Relaxed surfaces of Sc12Ni6In (Im-3)

Miller indices refer to the conventional cell with roughly a = 9.1 Å. A slab's termination, or an adsorbate's site, needn't be the most stable one. Unless it was free, the lattice is the bulk crystal's, which may come from another functional.

A (100) slab (2 In, 12 Ni and 24 Sc atoms), relaxed in RPBE:
38
Lattice="9.1591 0 0 0 9.1591 0 0 0 23.1796" pbc="T T F"
Ni 2.327 0 7.414
Sc 0.237 1.513 7.553
Sc 0.237 7.646 7.553
Sc 1.861 4.58 7.795
Sc 7.532 4.58 7.821
In 4.711 4.58 9.121
Ni 0.107 3.297 9.168
Ni 0.107 5.862 9.168
Sc 6.44 1.797 9.313
Sc 2.979 1.91 9.308
Sc 2.979 7.249 9.308
Sc 6.44 7.362 9.313
Ni 8.149 0 9.428
Ni 1.416 0 9.676
Ni 4.624 0 10.205
Sc 1.816 4.58 11.085
Sc 7.505 4.58 11.054
Sc 0.102 1.711 11.224
Sc 0.102 7.448 11.224
Sc 4.682 2.869 11.934
Sc 4.682 6.291 11.934
Sc 2.926 0 12.104
Sc 6.396 0 12.073
Ni 0.045 4.58 12.952
Ni 5.996 4.58 13.482
Ni 3.569 4.58 13.729
Sc 7.558 2.669 13.849
Sc 1.86 2.782 13.845
Sc 1.86 6.377 13.845
Sc 7.558 6.49 13.849
In 0.131 0 14.036
Ni 4.687 1.283 13.989
Ni 4.687 7.876 13.989
Sc 2.952 0 15.337
Sc 6.44 0 15.363
Sc 4.817 3.067 15.604
Sc 4.817 6.092 15.604
Ni 6.906 4.58 15.744

A (100) slab with H added as an adsorbate (1 H, 2 In, 12 Ni and 24 Sc atoms), relaxed in RPBE with the first 19 atoms held:
39
Lattice="9.1591 0 0 0 9.1591 0 0 0 23.1796" pbc="T T F"
Ni 2.327 0 6.164
Sc 0.237 1.513 6.303
Sc 0.237 7.646 6.303
Sc 1.861 4.58 6.545
Sc 7.532 4.58 6.571
Ni 0.107 3.297 7.918
In 4.711 4.58 7.871
Ni 0.107 5.862 7.918
Sc 6.44 1.797 8.063
Sc 2.979 1.91 8.058
Sc 2.979 7.249 8.058
Sc 6.44 7.362 8.063
Ni 8.149 0 8.178
Ni 1.416 0 8.426
Ni 4.624 0 8.955
Sc 1.816 4.58 9.835
Sc 7.505 4.58 9.804
Sc 0.102 1.711 9.974
Sc 0.102 7.448 9.974
Sc 4.696 2.853 10.65
Sc 4.635 6.3 10.701
Sc 6.436 0.03 10.792
Sc 2.922 9.155 10.86
Ni 0.074 4.577 11.697
Ni 5.905 4.567 12.253
Ni 3.487 4.521 12.408
Sc 1.843 2.703 12.596
Sc 7.547 2.736 12.61
Sc 7.484 6.498 12.559
Ni 4.848 8 12.626
Sc 1.798 6.372 12.726
In 0.119 0.012 12.761
Ni 4.658 1.364 12.753
Sc 6.458 0.049 14.104
Sc 2.968 9.039 14.083
Sc 4.59 6.21 14.229
Sc 4.766 3.136 14.377
Ni 6.773 4.698 14.512
H 2.628 7.028 14.599

A (100) slab with H added as an adsorbate (1 H, 2 In, 12 Ni and 24 Sc atoms), relaxed in RPBE with the first 19 atoms held:
39
Lattice="9.1591 0 0 0 9.1591 0 0 0 23.1796" pbc="T T F"
Ni 2.327 0 6.164
Sc 0.237 1.513 6.303
Sc 0.237 7.646 6.303
Sc 1.861 4.58 6.545
Sc 7.532 4.58 6.571
Ni 0.107 3.297 7.918
In 4.711 4.58 7.871
Ni 0.107 5.862 7.918
Sc 6.44 1.797 8.063
Sc 2.979 1.91 8.058
Sc 2.979 7.249 8.058
Sc 6.44 7.362 8.063
Ni 8.149 0 8.178
Ni 1.416 0 8.426
Ni 4.624 0 8.955
Sc 1.816 4.58 9.835
Sc 7.505 4.58 9.804
Sc 0.102 1.711 9.974
Sc 0.102 7.448 9.974
Sc 4.677 2.862 10.697
Sc 4.715 6.292 10.696
Sc 2.904 0.01 10.846
Sc 6.379 9.137 10.84
Ni 0.027 4.558 11.719
Ni 6.082 4.581 12.205
Ni 3.641 4.601 12.473
Sc 7.566 2.599 12.593
Sc 1.867 2.817 12.588
Sc 1.917 6.388 12.572
Ni 4.668 1.257 12.733
Sc 7.647 6.5 12.693
Ni 4.499 7.874 12.702
In 0.133 0.003 12.761
Sc 2.92 0.014 14.113
Sc 6.386 9.044 14.124
Sc 4.873 3.075 14.311
Sc 4.993 6.134 14.313
Ni 7.047 4.428 14.45
H 6.885 7.035 14.618

A (100) slab with H added as an adsorbate (1 H, 2 In, 12 Ni and 24 Sc atoms), relaxed in RPBE with the first 19 atoms held:
39
Lattice="9.1591 0 0 0 9.1591 0 0 0 23.1796" pbc="T T F"
Ni 2.327 0 6.164
Sc 0.237 1.513 6.303
Sc 0.237 7.646 6.303
Sc 1.861 4.58 6.545
Sc 7.532 4.58 6.571
Ni 0.107 3.297 7.918
In 4.711 4.58 7.871
Ni 0.107 5.862 7.918
Sc 6.44 1.797 8.063
Sc 2.979 1.91 8.058
Sc 2.979 7.249 8.058
Sc 6.44 7.362 8.063
Ni 8.149 0 8.178
Ni 1.416 0 8.426
Ni 4.624 0 8.955
Sc 1.816 4.58 9.835
Sc 7.505 4.58 9.804
Sc 0.102 1.711 9.974
Sc 0.102 7.448 9.974
Sc 4.689 2.862 10.685
Sc 4.689 6.297 10.685
Sc 6.406 0 10.826
Sc 2.92 0 10.855
Ni 0.051 4.58 11.762
Ni 6.019 4.58 12.238
Ni 3.606 4.58 12.455
Sc 7.576 2.692 12.633
Sc 1.851 2.837 12.622
Sc 1.851 6.322 12.622
Sc 7.576 6.467 12.633
Ni 4.685 1.276 12.729
Ni 4.685 7.884 12.729
In 0.128 0 12.79
H 0.309 4.58 13.366
Sc 2.937 0 14.074
Sc 6.439 0 14.111
Sc 4.805 3.056 14.346
Sc 4.805 6.103 14.346
Ni 6.839 4.58 14.557

A (100) slab with S added as an adsorbate (2 In, 12 Ni, 1 S and 24 Sc atoms), relaxed in RPBE with the first 19 atoms held:
39
Lattice="9.1591 0 0 0 9.1591 0 0 0 23.1796" pbc="T T F"
Ni 2.327 0 6.164
Sc 0.237 1.513 6.303
Sc 0.237 7.646 6.303
Sc 1.861 4.58 6.545
Sc 7.532 4.58 6.571
Ni 0.107 3.297 7.918
In 4.711 4.58 7.871
Ni 0.107 5.862 7.918
Sc 6.44 1.797 8.063
Sc 2.979 1.91 8.058
Sc 2.979 7.249 8.058
Sc 6.44 7.362 8.063
Ni 8.149 0 8.178
Ni 1.416 0 8.426
Ni 4.624 0 8.955
Sc 1.816 4.58 9.835
Sc 7.505 4.58 9.804
Sc 0.102 1.711 9.974
Sc 0.102 7.448 9.974
Sc 4.68 2.881 10.643
Sc 4.675 6.277 10.703
Sc 6.412 9.142 10.828
Sc 2.899 9.138 10.861
Ni 0.03 4.571 11.71
Ni 6.015 4.556 12.21
Ni 3.588 4.527 12.496
Ni 4.69 1.309 12.593
Sc 7.558 2.626 12.572
Sc 1.853 2.768 12.565
Sc 1.866 6.347 12.593
Sc 7.548 6.517 12.591
Ni 4.721 7.902 12.721
In 0.15 9.157 12.804
Sc 3.032 0.038 14.175
Sc 6.367 0.026 14.24
Sc 4.831 6.047 14.293
Sc 4.863 2.95 14.416
Ni 6.957 4.578 14.433
S 4.648 0.889 15.943

A (100) slab with S added as an adsorbate (2 In, 12 Ni, 1 S and 24 Sc atoms), relaxed in RPBE with the first 19 atoms held:
39
Lattice="9.1591 0 0 0 9.1591 0 0 0 23.1796" pbc="T T F"
Ni 2.327 0 6.164
Sc 0.237 1.513 6.303
Sc 0.237 7.646 6.303
Sc 1.861 4.58 6.545
Sc 7.532 4.58 6.571
Ni 0.107 3.297 7.918
In 4.711 4.58 7.871
Ni 0.107 5.862 7.918
Sc 6.44 1.797 8.063
Sc 2.979 1.91 8.058
Sc 2.979 7.249 8.058
Sc 6.44 7.362 8.063
Ni 8.149 0 8.178
Ni 1.416 0 8.426
Ni 4.624 0 8.955
Sc 1.816 4.58 9.835
Sc 7.505 4.58 9.804
Sc 0.102 1.711 9.974
Sc 0.102 7.448 9.974
Sc 4.692 2.844 10.657
Sc 4.623 6.322 10.709
Sc 6.436 0.029 10.791
Sc 2.916 9.147 10.872
Ni 0.083 4.569 11.706
Ni 5.885 4.582 12.248
Ni 3.477 4.544 12.355
Sc 1.841 2.698 12.563
Sc 7.546 2.741 12.578
Sc 7.477 6.5 12.555
In 0.118 0.022 12.705
Ni 4.668 1.314 12.743
Ni 4.881 7.982 12.662
Sc 1.74 6.318 12.888
Sc 6.504 0.072 14.091
Sc 2.916 9.045 14.163
Sc 4.766 3.116 14.319
Sc 4.645 6.198 14.311
Ni 6.828 4.636 14.478
S 2.484 6.911 15.352

A (100) slab with S added as an adsorbate (2 In, 12 Ni, 1 S and 24 Sc atoms), relaxed in RPBE with the first 19 atoms held:
39
Lattice="9.1591 0 0 0 9.1591 0 0 0 23.1796" pbc="T T F"
Ni 2.327 0 6.164
Sc 0.237 1.513 6.303
Sc 0.237 7.646 6.303
Sc 1.861 4.58 6.545
Sc 7.532 4.58 6.571
Ni 0.107 3.297 7.918
In 4.711 4.58 7.871
Ni 0.107 5.862 7.918
Sc 6.44 1.797 8.063
Sc 2.979 1.91 8.058
Sc 2.979 7.249 8.058
Sc 6.44 7.362 8.063
Ni 8.149 0 8.178
Ni 1.416 0 8.426
Ni 4.624 0 8.955
Sc 1.816 4.58 9.835
Sc 7.505 4.58 9.804
Sc 0.102 1.711 9.974
Sc 0.102 7.448 9.974
Sc 4.676 2.853 10.671
Sc 4.676 6.306 10.671
Sc 6.39 0 10.812
Sc 2.923 0 10.871
Ni 0.01 4.58 11.695
Ni 6.018 4.58 12.245
Ni 3.607 4.58 12.328
Sc 7.532 2.632 12.573
Sc 7.532 6.527 12.573
Ni 4.714 1.297 12.737
Sc 1.823 2.836 12.673
Sc 1.823 6.323 12.673
Ni 4.714 7.862 12.737
In 0.163 0 12.79
Sc 3.019 0 14.088
Sc 6.432 0 14.129
Sc 4.819 3.085 14.388
Sc 4.819 6.074 14.388
Ni 6.931 4.58 14.486
S 2.688 4.58 14.602

A (100) slab (3 In, 18 Ni and 36 Sc atoms, net moment 0.4 μB), relaxed in r2SCAN:
57
Lattice="9.0189 0 0 0 9.0189 0 0 0 27.562" pbc="T T F"
Ni 2.26 0.001 7.396
Sc 0.226 1.497 7.523
Sc 0.226 7.524 7.523
Sc 1.842 4.511 7.732
Sc 7.376 4.511 7.781
Ni 0.083 3.261 9.097
In 4.612 4.511 9.119
Ni 0.083 5.76 9.097
Ni 7.994 0.001 9.336
Sc 6.293 1.748 9.283
Sc 2.93 1.856 9.254
Sc 2.93 7.166 9.254
Sc 6.293 7.273 9.283
Ni 1.365 0.001 9.612
Ni 4.528 0.001 10.24
Sc 1.827 4.511 10.922
Sc 7.318 4.511 10.927
Sc 0.047 1.692 11.11
Sc 0.047 7.329 11.11
Sc 4.601 2.811 11.922
Sc 4.601 6.21 11.922
Sc 2.782 0.001 12.028
Sc 6.324 0.001 12.021
Ni 0.064 4.511 12.616
Ni 5.752 4.511 13.747
In 0.056 0.001 13.756
Ni 4.559 1.191 13.756
Sc 1.807 2.691 13.754
Sc 7.364 2.675 13.757
Ni 3.433 4.511 13.766
Sc 1.807 6.33 13.754
Sc 7.364 6.346 13.757
Ni 4.559 7.83 13.756
Ni 0.067 4.511 14.896
Sc 2.783 0.001 15.484
Sc 6.325 0.001 15.49
Sc 4.6 2.811 15.59
Sc 4.6 6.21 15.59
Sc 0.05 1.692 16.402
Sc 0.05 7.329 16.402
Sc 1.831 4.511 16.588
Sc 7.322 4.511 16.586
Ni 4.529 0.001 17.272
Ni 1.368 0.001 17.899
Ni 7.996 0.001 18.177
Sc 6.294 1.748 18.227
Sc 6.294 7.273 18.227
Sc 2.932 1.856 18.259
Sc 2.932 7.166 18.259
Ni 0.086 3.262 18.414
In 4.614 4.511 18.393
Ni 0.086 5.76 18.414
Sc 7.379 4.511 19.731
Sc 1.844 4.511 19.779
Sc 0.228 1.497 19.987
Sc 0.228 7.524 19.987
Ni 2.262 0.001 20.117

A (321) slab (5 In, 30 Ni and 60 Sc atoms, net moment 4.2 μB), relaxed in r2SCAN:
95
Lattice="7.8106 0 0 -2.6035 19.4831 0 0 0 26.0974" pbc="T T F"
Sc 2.652 18.404 7.573
Sc 2.57 0.856 7.753
Sc 3.198 4.127 7.946
Ni 5.71 4.208 8.054
Ni -0.395 6.827 8.053
Sc 2.057 7.429 8.08
Sc -0.761 9.39 8.092
Ni 3.431 15.986 8.053
In -0.019 12.502 8.24
Sc 2.513 10.692 8.307
Sc -2.109 17.817 8.349
Sc 5.331 14.353 8.431
Sc 0.695 15.613 8.428
Ni 4.551 2.115 8.527
Sc 7.187 1.437 8.611
Ni 4.22 8.977 8.605
Ni 0.698 17.999 8.907
Sc 0.107 4.632 9.125
Sc 5.132 6.594 9.05
Ni 1.738 0.013 9.908
Sc 5.33 11.48 9.915
Sc 2.47 13.456 9.96
Ni -1.839 16.245 10.117
Ni 5.897 8.951 10.296
Sc 3.196 16.695 10.269
Sc 4.579 0.36 10.37
Sc 2.049 2.411 10.509
Sc 5.154 3.652 10.566
In 2.612 5.575 10.661
Sc 0.038 7.497 10.682
Sc 0.545 10.784 10.803
Ni 7.149 2.266 10.855
Sc 3.167 8.693 10.878
Ni 4.552 14.37 10.865
Ni 3.197 11.131 11.005
Sc -0.584 13.973 11.001
Sc 0.083 17.202 11.337
Sc 5.087 19.147 11.423
Sc 0.076 4.515 12.346
Sc 5.154 6.437 12.399
Ni 1.957 12.544 12.454
Sc 5.799 9.714 12.648
Ni 0.66 9.25 12.728
Ni 0.668 1.916 12.776
Sc 4.605 12.869 12.812
Sc 2.04 14.968 12.896
Sc 5.167 16.146 12.863
In 2.604 18.091 13.049
Sc 2.644 0.554 13.235
Sc 5.77 1.732 13.202
Sc 3.206 3.831 13.286
Ni -0.668 14.784 13.322
Sc 2.012 6.986 13.45
Ni -0.66 7.449 13.37
Ni 5.854 4.156 13.644
Sc 2.657 10.263 13.699
Sc -0.076 12.185 13.752
Sc 0.12 17.036 14.674
Sc 5.124 18.981 14.761
Sc 0.584 2.727 15.097
Ni 4.614 5.569 15.093
Ni 3.259 2.33 15.232
Sc 4.644 8.007 15.219
Ni 0.661 14.434 15.242
Sc -0.545 5.916 15.295
Sc -0.038 9.203 15.415
In 5.199 11.125 15.437
Sc 2.657 13.048 15.531
Sc 5.761 14.289 15.588
Sc 3.232 16.339 15.728
Sc 4.615 0.005 15.828
Ni 1.913 7.748 15.801
Ni 1.839 0.455 15.98
Sc 5.34 3.244 16.138
Sc 2.481 5.22 16.182
Ni -1.738 16.687 16.189
Sc 2.679 10.106 17.047
Sc -0.107 12.067 16.972
Ni 4.509 18.184 17.19
Ni 3.59 7.723 17.492
Sc 0.623 15.263 17.486
Ni 3.26 14.585 17.571
Sc 7.116 1.087 17.67
Sc 2.479 2.346 17.667
Sc -0.494 18.366 17.749
Sc 5.298 6.008 17.791
In 0.019 4.198 17.857
Ni 4.38 0.714 18.044
Sc 0.761 7.31 18.005
Sc 5.753 9.271 18.017
Ni 0.395 9.872 18.045
Ni 2.101 12.491 18.043
Sc 4.612 12.573 18.152
Sc 5.241 15.844 18.345
Sc 2.555 17.779 18.524

A (111) slab (4 In, 24 Ni and 48 Sc atoms, net moment 5.7 μB), relaxed in r2SCAN:
76
Lattice="12.7547 0 0 6.3774 11.0459 0 0 0 24.0495" pbc="T T F"
Ni 7.314 0.826 7.741
Ni 3.436 4.299 7.741
Ni 8.382 5.921 7.741
Sc 9.712 0.414 7.777
Sc 1.88 2.428 7.777
Sc 7.54 8.203 7.777
Sc 13.644 5.688 8.013
Sc 10.859 7.432 8.013
Sc 13.761 8.971 8.013
In 0 0 8.097
Sc 5.091 2.227 8.208
Sc 8.281 3.295 8.208
Sc 5.76 5.524 8.208
Sc 11.58 2.881 8.837
Ni 10.224 4.987 8.829
Ni 16.079 6.361 8.829
Sc 17.224 8.588 8.837
Sc 9.46 10.622 8.837
Ni 11.962 10.744 8.829
Ni 13.646 4.08 9.792
Ni 9.465 8.233 9.792
Ni 15.152 9.778 9.792
Sc 7.549 0.816 10.233
Sc 3.31 4.1 10.233
Sc 8.273 6.129 10.233
Sc 10.849 0.275 10.7
Sc 1.191 1.513 10.7
Sc 11.613 5.8 10.699
Sc 14.68 7.158 10.699
Sc 11.971 9.135 10.699
Sc 7.092 9.258 10.7
In 6.377 3.682 10.77
Sc 4.47 1.184 11.366
Ni 11.956 3.238 11.372
Sc 9.495 3.279 11.366
Sc 5.168 6.583 11.366
Ni 16.727 8.735 11.372
Ni 9.581 10.119 11.372
Ni 9.551 0.927 12.677
Ni 2.405 2.311 12.677
Sc 13.964 4.463 12.683
Ni 7.176 7.808 12.677
Sc 9.637 7.767 12.683
Sc 14.662 9.862 12.683
Sc 12.04 1.788 13.35
In 12.755 7.364 13.279
Sc 17.941 9.533 13.35
Sc 8.283 10.771 13.35
Sc 7.161 1.911 13.35
Sc 4.452 3.888 13.35
Sc 7.519 5.246 13.35
Sc 10.859 4.916 13.817
Sc 15.822 6.946 13.817
Sc 11.583 10.23 13.817
Ni 3.98 1.268 14.258
Ni 9.667 2.812 14.258
Ni 5.486 6.965 14.258
Ni 7.171 0.301 15.22
Sc 9.673 0.424 15.213
Sc 1.908 2.457 15.213
Ni 3.053 4.685 15.22
Ni 8.908 6.059 15.22
Sc 7.552 8.165 15.213
Sc 13.372 5.522 15.842
Sc 10.851 7.751 15.842
Sc 14.042 8.819 15.842
In 0 0 15.952
Sc 5.371 2.074 16.037
Sc 8.273 3.614 16.037
Sc 5.489 5.358 16.037
Sc 11.592 2.842 16.272
Ni 10.75 5.125 16.308
Ni 15.696 6.747 16.308
Sc 17.252 8.618 16.272
Ni 11.818 10.22 16.308
Sc 9.42 10.632 16.272

A (110) slab (4 In, 24 Ni and 48 Sc atoms, net moment 1.1 μB), relaxed in r2SCAN:
76
Lattice="7.8106 0 0 -2.6035 14.7279 0 0 0 27.6547" pbc="T T F"
In 0.135 0.102 7.558
Sc 2.508 1.755 8.252
Sc 5.124 9.132 8.286
Ni 4.448 3.317 8.443
Ni -0.606 10.46 8.421
Sc 7.18 2.925 8.738
Sc -0.058 13.157 8.734
Sc 5.239 5.821 8.791
Sc 2.018 10.349 8.806
Sc 2.176 4.976 9.309
Sc 0.188 7.761 9.301
Sc 4.743 12.368 9.348
Sc 5.436 0.337 9.359
Ni -0.696 5.004 10.01
Ni 1.852 12.369 10.04
Ni 4.442 10.213 10.443
Ni 3.33 0.824 10.467
Ni 1.914 2.889 10.465
Ni 5.929 8.186 10.473
Sc 0.633 0.446 10.577
Sc 3.228 7.806 10.555
Sc 4.644 3.275 10.771
Sc -0.594 10.641 10.754
Ni 0.87 6.142 11.208
Ni 3.388 13.437 11.331
Sc -0.03 3.39 11.933
Sc 0.558 13.555 11.944
Sc 5.808 6.185 11.956
Sc 2.543 10.756 11.975
Sc 5.812 0.782 12.63
Sc 2.665 5.221 12.616
Sc 0.595 8.13 12.629
Sc 5.269 12.578 12.641
Ni 0.691 0.485 13.006
Sc 2.673 1.886 13.016
Ni 3.282 7.836 12.982
Sc 5.261 9.251 12.996
In 5.222 3.689 13.829
In -0.015 11.039 13.826
Sc 2.534 12.842 14.638
Ni 4.516 14.243 14.649
Sc -0.054 5.477 14.658
Ni 1.925 6.892 14.673
Sc -0.062 2.15 15.014
Sc 4.613 6.598 15.026
Sc 2.542 9.506 15.039
Sc -0.605 13.946 15.024
Sc 4.65 1.173 15.711
Sc 2.664 3.972 15.679
Sc -0.601 8.542 15.699
Sc 5.237 11.338 15.722
Ni 1.819 1.291 16.324
Ni 4.337 8.586 16.446
Sc 5.801 4.087 16.9
Sc 0.563 11.453 16.883
Sc 1.979 6.922 17.1
Sc 4.574 14.282 17.078
Ni 0.765 4.514 17.212
Ni -0.722 6.542 17.182
Ni 3.293 11.839 17.19
Ni 1.877 13.903 17.188
Ni 3.355 2.359 17.615
Ni 5.903 9.724 17.645
Sc 0.464 2.36 18.307
Sc 3.031 9.752 18.346
Sc -0.229 14.391 18.296
Sc 5.019 6.967 18.354
Sc 3.189 4.379 18.849
Sc 5.265 1.571 18.921
Sc -0.032 8.907 18.864
Sc -1.973 11.803 18.917
Ni 5.813 4.268 19.233
Ni 0.759 11.41 19.212
Sc 0.083 5.596 19.369
Sc 2.699 12.973 19.403
In 5.072 14.626 20.097

A (211) slab (3 In, 18 Ni and 36 Sc atoms, net moment 3.4 μB), relaxed in r2SCAN with the first 21 atoms held:
57
Lattice="7.8106 0 0 0 12.7547 0 0 0 25.652" pbc="T T F"
Ni 4.538 3.189 10.838
Sc 3.168 10.854 11.132
Ni 5.876 10.386 11.311
Sc 2.539 7.587 11.44
Sc 5.271 5.686 11.739
Sc 5.143 0.691 11.83
Sc 0.064 11.545 12.129
Ni 4.538 8.746 12.258
Sc 7.246 8.278 12.438
Ni 5.876 3.189 12.731
Sc 0.564 5.168 12.837
Sc 3.168 3.11 13.227
Ni 3.273 5.558 13.152
Sc 0.064 1.901 13.327
In 2.604 0 13.626
Sc 5.143 10.854 13.925
Sc 2.039 9.645 14.025
Ni 1.934 7.197 14.099
Sc 4.643 7.587 14.415
Ni 7.141 9.566 14.52
Sc 5.772 4.477 14.814
Sc 0.63 4.403 7.634
Ni 3.065 4.42 7.771
Sc 7.731 1.12 7.947
Sc 2.68 7.046 8.237
Sc 2.681 11.888 8.159
Ni 1.859 2.476 8.558
Sc 5.224 5.074 8.646
Sc 4.54 1.882 8.779
Ni 3.179 9.414 9.134
Sc 5.752 11.588 9.195
Sc 0.662 9.463 9.612
Ni 0.757 11.893 9.559
In 7.8 6.397 9.839
Sc 5.268 8.272 9.798
Ni 7.006 0.8 10.3
Sc 7.238 3.241 10.349
Sc 2.524 4.44 10.267
Sc 1.995 1.171 10.691
Ni 0.669 4.043 14.988
Sc 5.131 1.202 15.095
Sc 0.036 11.998 15.317
Sc 7.721 7.109 15.413
Sc 2.711 5.151 15.801
Sc 1.971 1.943 16.115
Ni 7.056 2.381 16.141
Ni 0.938 9.804 16.353
Ni 5.565 11.831 16.505
Sc 3.004 11.472 16.592
Sc 2.625 8.137 16.882
Sc 6.063 9.424 16.885
In 5.226 6.4 17.253
Ni 4.222 0.853 17.435
Sc 7.706 4.526 17.396
Sc 4.688 3.292 17.518
Sc 6.914 0.747 17.896
Ni 2.204 3.592 17.875

A (411) slab (5 In, 30 Ni and 60 Sc atoms, net moment 3 μB), relaxed in r2SCAN:
95
Lattice="12.7547 0 0 -6.3774 13.5284 0 0 0 27.644" pbc="T T F"
Sc 7.688 4.056 7.796
Sc 5.545 6.127 8.358
Ni 8.085 6.498 8.408
Sc 5.721 1.497 8.65
Sc 2.007 6.823 8.854
Ni 8.857 2.342 9.038
Sc 3.181 3.733 9.44
Ni 5.657 3.75 9.365
In 0.158 4.594 9.623
Sc 4.411 9.254 9.6
Sc 1.038 10.131 9.576
Ni 3.396 0.976 9.73
Sc 1.923 13.311 9.736
Sc 9.911 5.049 9.799
Ni 4.16 6.803 10.177
Ni 7.442 5.246 10.259
Sc -1.168 12.381 10.332
Sc 10.996 2.137 10.556
Sc -0.711 7.471 10.692
Sc 7.075 7.653 10.719
Ni 2.291 8.467 10.742
Sc -4.588 12.882 10.885
Sc 7.604 2.763 10.982
Ni -3.21 7.108 11.46
Sc -3.243 9.814 11.528
Ni -0.789 9.777 11.595
Ni 9.425 0.613 11.66
Sc 4.466 1.756 11.67
Sc 5.238 5.017 11.688
In 6.372 10.488 11.682
Ni 0.879 11.429 11.685
Sc 1.249 2.596 11.753
Sc 2.032 5.843 11.803
Sc 3.301 11.204 11.946
Ni -2.471 12.617 12.3
Sc -1.126 4.747 12.523
Sc 4.392 8.114 12.589
Sc 7.077 0.073 12.784
Sc 5.67 13.384 12.813
Sc 8.379 5.446 12.856
Ni 2.25 0.743 12.975
Sc 1.21 8.826 12.995
Ni -0.814 2.226 13.365
Sc 9.506 2.344 13.611
Sc -1.948 7.784 13.641
Ni 3.247 13.095 13.715
In 6.377 3.006 13.822
Sc -1.211 11.074 13.781
Ni 3.131 6.446 13.929
Sc 7.588 8.467 13.863
Sc 3.249 3.669 14.033
Sc -4.43 11.757 14.003
Ni 0.814 3.786 14.279
Sc 5.167 10.715 14.649
Ni -2.25 5.27 14.669
Sc 4.376 0.567 14.788
Sc 0.707 6.157 14.831
Sc 5.678 5.939 14.86
Sc 1.126 1.266 15.121
Sc 1.985 11.427 15.055
Ni 8.848 6.925 15.344
Sc 3.077 8.337 15.698
Sc 10.723 0.17 15.841
Sc -1.249 3.417 15.891
Sc 7.517 0.996 15.956
Sc 8.288 4.256 15.974
Ni 3.329 5.4 15.984
Ni 5.498 8.112 15.959
In 0.005 9.053 15.962
Ni 7.167 9.764 16.049
Sc -3.134 9.727 16.116
Ni -3.168 12.433 16.184
Sc 5.151 3.25 16.662
Sc -1.79 6.659 16.759
Ni 4.086 11.074 16.902
Sc -0.698 11.888 16.925
Sc -5.666 12.07 16.952
Sc 1.759 3.875 17.088
Sc 7.546 7.16 17.312
Ni 5.312 0.766 17.385
Ni 2.217 12.738 17.467
Sc 2.844 0.964 17.845
Ni 9.359 5.037 17.914
Sc 4.454 6.23 17.908
In -0.158 1.419 18.021
Sc 1.966 10.287 18.044
Sc 5.339 9.41 18.068
Sc 9.574 2.28 18.204
Ni 7.098 2.263 18.279
Ni 3.898 3.671 18.606
Sc 4.37 12.718 18.79
Sc 7.033 4.516 18.994
Ni -1.708 13.043 19.236
Sc 0.833 13.414 19.286
Sc 5.067 1.956 19.848

A (211) slab (3 In, 18 Ni and 36 Sc atoms, net moment 2.2 μB), relaxed in r2SCAN:
57
Lattice="7.8106 0 0 0 12.7547 0 0 0 26.6349" pbc="T T F"
Sc 5.122 7.419 7.603
Sc 0.069 5.697 7.96
Ni 7.117 8.597 8.365
Sc 1.937 8.24 8.572
Ni 0.874 3.374 8.845
Sc 3.138 5.249 8.842
Ni 5.846 5.614 9.231
Sc 5.93 3.148 9.299
Sc 2.778 1.833 9.501
In 5.268 0.084 9.674
Ni 4.307 7.436 9.913
Sc 7.774 10.847 9.931
Sc 4.715 9.857 9.98
Sc 7.171 7.608 10.475
Ni 1.823 9.379 10.632
Ni 3.332 3.987 10.833
Sc 0.6 4.481 10.893
Sc 7.689 1.228 11.181
Sc 2.761 12.069 11.501
Sc 2.511 7.056 11.558
Sc 5.246 5.24 11.763
Ni 1.948 2.261 11.888
Sc 4.622 1.995 12.122
Ni 3.393 9.684 12.258
Sc 5.82 11.548 12.513
Ni 0.63 11.944 12.685
Sc 0.576 9.496 12.915
Sc 5.241 8.365 13.109
In 0 6.377 13.317
Sc 2.57 4.389 13.526
Sc 7.235 3.259 13.72
Ni 7.181 0.811 13.95
Sc 1.991 1.206 14.122
Ni 4.418 3.071 14.376
Sc 3.189 10.76 14.512
Ni 5.863 10.494 14.747
Sc 2.565 7.515 14.872
Sc 5.049 0.685 15.134
Sc 5.299 5.699 15.077
Sc 0.122 11.527 15.454
Sc 7.211 8.274 15.742
Ni 4.479 8.768 15.801
Ni 5.988 3.376 16.003
Sc 0.64 5.147 16.16
Sc 0.037 1.908 16.704
Sc 3.096 2.897 16.654
Ni 3.504 5.319 16.722
In 2.542 12.671 16.961
Sc 5.033 10.922 17.134
Sc 1.88 9.607 17.336
Ni 1.965 7.141 17.403
Sc 4.673 7.506 17.793
Ni 6.936 9.381 17.79
Sc 5.874 4.514 18.062
Ni 0.694 4.158 18.27
Sc 7.741 7.058 18.675
Sc 2.689 5.335 19.032

A (110) slab (2 In, 12 Ni and 24 Sc atoms, net moment 1.1 μB), relaxed in r2SCAN with the first 14 atoms held:
38
Lattice="7.8106 0 0 -2.6035 7.3639 0 0 0 26.9634" pbc="T T F"
Ni -0.669 5.996 11.459
Sc 0.064 3.383 11.927
Sc 2.039 6.176 11.927
Sc 2.039 0.789 12.618
Sc 5.143 5.178 12.618
Ni 7.141 0.473 13.008
Sc 5.143 1.886 13.136
In 2.604 3.682 13.827
Sc 0.064 5.478 14.519
Ni -1.934 6.891 14.647
Sc 0.064 2.185 15.037
Sc 3.168 6.575 15.037
Sc 3.168 1.188 15.728
Sc 5.143 3.981 15.728
In 7.716 0.067 7.589
Sc 5.336 1.75 8.271
Ni 3.299 3.19 8.436
Sc 0.658 2.882 8.725
Sc 2.709 5.783 8.725
Sc 2.425 0.295 9.38
Sc 5.737 4.979 9.38
Ni 0.776 4.975 9.971
Ni 4.507 0.824 10.505
Ni 5.933 2.84 10.505
Sc 7.198 0.433 10.589
Sc 3.21 3.253 10.772
Ni 6.053 1.243 16.385
Sc 2.011 4.101 16.902
Ni -0.725 4.518 17.146
Ni 0.705 6.542 17.146
Sc -2.013 6.946 17.083
Ni 4.497 2.343 17.648
Sc -0.471 2.428 18.326
Sc 2.761 6.998 18.326
Sc 2.595 1.578 18.87
Sc 4.585 4.391 18.87
Ni 1.891 4.186 19.24
Sc -0.124 5.611 19.347
